Relaxed structures: Im-3m Li(100) on Fm-3m ThN(100)

10 cells of Li(100) on 9 of ThN(100), with [013] along [011]; the film is strained by −0.4% and −0.4% in the plane and +0.7% along its normal. The learned potential PET-MAD placed the film on the substrate, for up to three pairs of terminations. DFT then relaxed up to 6 Å on each side of the interface, with the rest of the substrate held and the rest of the film rigid, and the same atoms of each slab alone.

The interface (Li70N45Th45), relaxed in r2SCAN+rVV10:
160
Lattice="10.947 0 0 0 10.947 0 0 0 35.84" pbc="T T F"
N 1.83 1.828 6.728
N 5.479 1.828 6.728
N 9.128 1.828 6.728
Th 0.003 3.646 6.66
Th 3.651 3.646 6.66
Th 7.301 3.646 6.66
N 1.83 5.477 6.728
N 5.479 5.477 6.728
N 9.128 5.477 6.728
Th 0.003 7.295 6.66
Th 3.651 7.295 6.66
Th 7.301 7.295 6.66
N 1.83 9.126 6.728
N 5.479 9.126 6.728
N 9.128 9.126 6.728
Th 0.003 10.944 6.66
Th 3.651 10.944 6.66
Th 7.301 10.944 6.66
N 0.003 0.001 9.038
N 3.652 0.001 9.038
N 7.301 0.001 9.038
N 0.003 3.65 9.038
N 3.652 3.65 9.038
N 7.301 3.65 9.038
N 0.003 7.298 9.038
N 3.652 7.298 9.038
N 7.301 7.298 9.038
Th 1.827 1.822 9.179
Th 5.476 1.822 9.179
Th 9.125 1.822 9.179
Th 1.827 5.471 9.179
Th 5.476 5.471 9.179
Th 9.125 5.471 9.179
Th 1.827 9.12 9.179
Th 5.476 9.12 9.179
Th 9.125 9.12 9.179
Th 0 0 11.683
Th 3.649 0 11.683
Th 7.298 0 11.683
N 1.825 1.825 11.683
N 5.473 1.825 11.683
N 9.123 1.825 11.683
Th 0 3.649 11.683
Th 3.649 3.649 11.683
Th 7.298 3.649 11.683
N 1.825 5.473 11.683
N 5.473 5.473 11.683
N 9.123 5.473 11.683
Th 0 7.298 11.683
Th 3.649 7.298 11.683
Th 7.298 7.298 11.683
N 1.825 9.123 11.683
N 5.473 9.123 11.683
N 9.123 9.123 11.683
Th 1.818 1.819 14.221
Th 5.469 1.823 14.215
Th 9.12 1.826 14.221
Th 1.827 5.466 14.217
Th 5.475 5.468 14.215
Th 9.127 5.475 14.217
Th 1.82 9.117 14.215
Th 5.476 9.121 14.21
Th 9.125 9.122 14.221
N -0.001 0 14.32
N 3.645 0 14.287
N 7.301 0.006 14.298
N 3.65 3.646 14.3
N 7.3 3.648 14.321
N 10.944 3.646 14.311
N 0.003 7.297 14.311
N 3.647 7.293 14.278
N 7.305 7.294 14.295
N 5.468 1.819 16.746
N 1.876 5.475 16.731
N 9.123 5.488 16.74
N 5.493 9.126 16.742
N 1.794 1.764 16.759
N 9.093 1.856 16.757
Th 0.011 3.649 16.796
Th 3.649 3.629 16.791
Th 7.285 3.658 16.801
N 5.488 5.46 16.766
Th 0.014 7.298 16.799
Th 3.668 7.3 16.752
Th 7.294 7.306 16.77
N 1.817 9.111 16.754
N 9.14 9.133 16.779
Th 3.646 10.928 16.762
Th 7.291 10.94 16.774
Th 10.933 10.94 16.808
Li 2.021 5.463 18.736
Li 9.162 5.575 18.742
Li 1.736 1.633 18.814
Li 5.383 1.738 18.762
Li 8.978 1.939 18.781
Li 5.499 5.514 18.82
Li 1.912 9.025 18.78
Li 5.496 9.127 18.782
Li 9.103 9.17 18.84
Li 0.375 3.778 20.146
Li 7.016 0.202 20.45
Li 3.202 3.133 20.411
Li 3.961 7.242 20.425
Li 7.471 7.594 20.449
Li 3.595 10.656 20.424
Li 0.529 6.69 20.479
Li 6.051 3.573 20.618
Li 0.133 9.59 20.711
Li 10.164 1.302 20.888
Li 8.688 4.454 20.924
Li 1.526 0.753 22.19
Li 3.187 5.069 22.218
Li 5.534 9.188 22.234
Li 4.66 1.554 22.344
Li 6.396 5.883 22.329
Li 2.219 8.31 22.345
Li 7.837 2.364 22.435
Li 9.689 7.015 22.369
Li 8.779 10.094 22.35
Li 0.098 3.792 22.675
Li 6.626 0.471 24.06
Li 9.91 1.566 24.06
Li 2.247 2.661 24.06
Li 5.531 3.755 24.06
Li 8.815 4.85 24.06
Li 1.152 5.945 24.06
Li 4.436 7.039 24.06
Li 7.721 8.134 24.06
Li 0.058 9.229 24.06
Li 3.342 10.323 24.06
Li 1.151 0.475 25.755
Li 4.435 1.57 25.755
Li 7.719 2.664 25.755
Li 0.056 3.759 25.755
Li 3.34 4.854 25.755
Li 6.624 5.949 25.755
Li 9.908 7.043 25.755
Li 2.245 8.138 25.755
Li 5.529 9.233 25.755
Li 8.813 10.327 25.755
Li 6.624 0.482 27.446
Li 9.908 1.576 27.446
Li 2.245 2.671 27.446
Li 5.529 3.766 27.446
Li 8.813 4.86 27.446
Li 1.151 5.955 27.446
Li 4.435 7.05 27.446
Li 7.719 8.145 27.446
Li 0.056 9.239 27.446
Li 3.34 10.334 27.446
Li 1.148 0.484 29.306
Li 4.432 1.579 29.306
Li 7.716 2.673 29.306
Li 0.053 3.768 29.306
Li 3.337 4.863 29.306
Li 6.621 5.957 29.306
Li 9.905 7.052 29.306
Li 2.242 8.147 29.306
Li 5.527 9.242 29.306
Li 8.811 10.336 29.306

The strained slab of Im-3m Li(100) alone (Li70), relaxed in r2SCAN+rVV10:
70
Lattice="10.947 0 0 0 10.947 0 0 0 24" pbc="T T F"
Li 1.164 0.466 6.753
Li 4.448 1.561 6.753
Li 7.732 2.655 6.753
Li 0.069 3.75 6.753
Li 3.353 4.845 6.753
Li 6.637 5.939 6.753
Li 9.921 7.034 6.753
Li 2.258 8.129 6.753
Li 5.542 9.223 6.753
Li 8.826 10.318 6.753
Li 6.64 0.463 8.613
Li 9.924 1.558 8.613
Li 2.261 2.653 8.613
Li 5.545 3.748 8.613
Li 8.829 4.842 8.613
Li 1.166 5.937 8.613
Li 4.45 7.032 8.613
Li 7.734 8.126 8.613
Li 0.072 9.221 8.613
Li 3.356 10.316 8.613
Li 1.167 0.458 10.305
Li 4.451 1.552 10.305
Li 7.736 2.647 10.305
Li 0.073 3.742 10.305
Li 3.357 4.836 10.305
Li 6.641 5.931 10.305
Li 9.925 7.026 10.305
Li 2.262 8.12 10.305
Li 5.546 9.215 10.305
Li 8.83 10.31 10.305
Li 6.642 0.454 12.001
Li 9.926 1.548 12.001
Li 2.263 2.643 12.001
Li 5.547 3.738 12.001
Li 8.831 4.833 12.001
Li 1.168 5.927 12.001
Li 4.452 7.022 12.001
Li 7.737 8.117 12.001
Li 0.074 9.211 12.001
Li 3.358 10.306 12.001
Li 1.167 0.458 13.696
Li 4.451 1.552 13.696
Li 7.735 2.647 13.696
Li 0.072 3.742 13.696
Li 3.356 4.836 13.696
Li 6.64 5.931 13.696
Li 9.924 7.026 13.696
Li 2.261 8.12 13.696
Li 5.545 9.215 13.696
Li 8.829 10.31 13.696
Li 6.64 0.464 15.387
Li 9.924 1.559 15.387
Li 2.261 2.654 15.387
Li 5.545 3.748 15.387
Li 8.829 4.843 15.387
Li 1.167 5.938 15.387
Li 4.451 7.032 15.387
Li 7.735 8.127 15.387
Li 0.072 9.222 15.387
Li 3.356 10.316 15.387
Li 1.164 0.466 17.247
Li 4.448 1.561 17.247
Li 7.732 2.656 17.247
Li 0.069 3.751 17.247
Li 3.353 4.845 17.247
Li 6.637 5.94 17.247
Li 9.921 7.035 17.247
Li 2.258 8.129 17.247
Li 5.543 9.224 17.247
Li 8.827 10.319 17.247
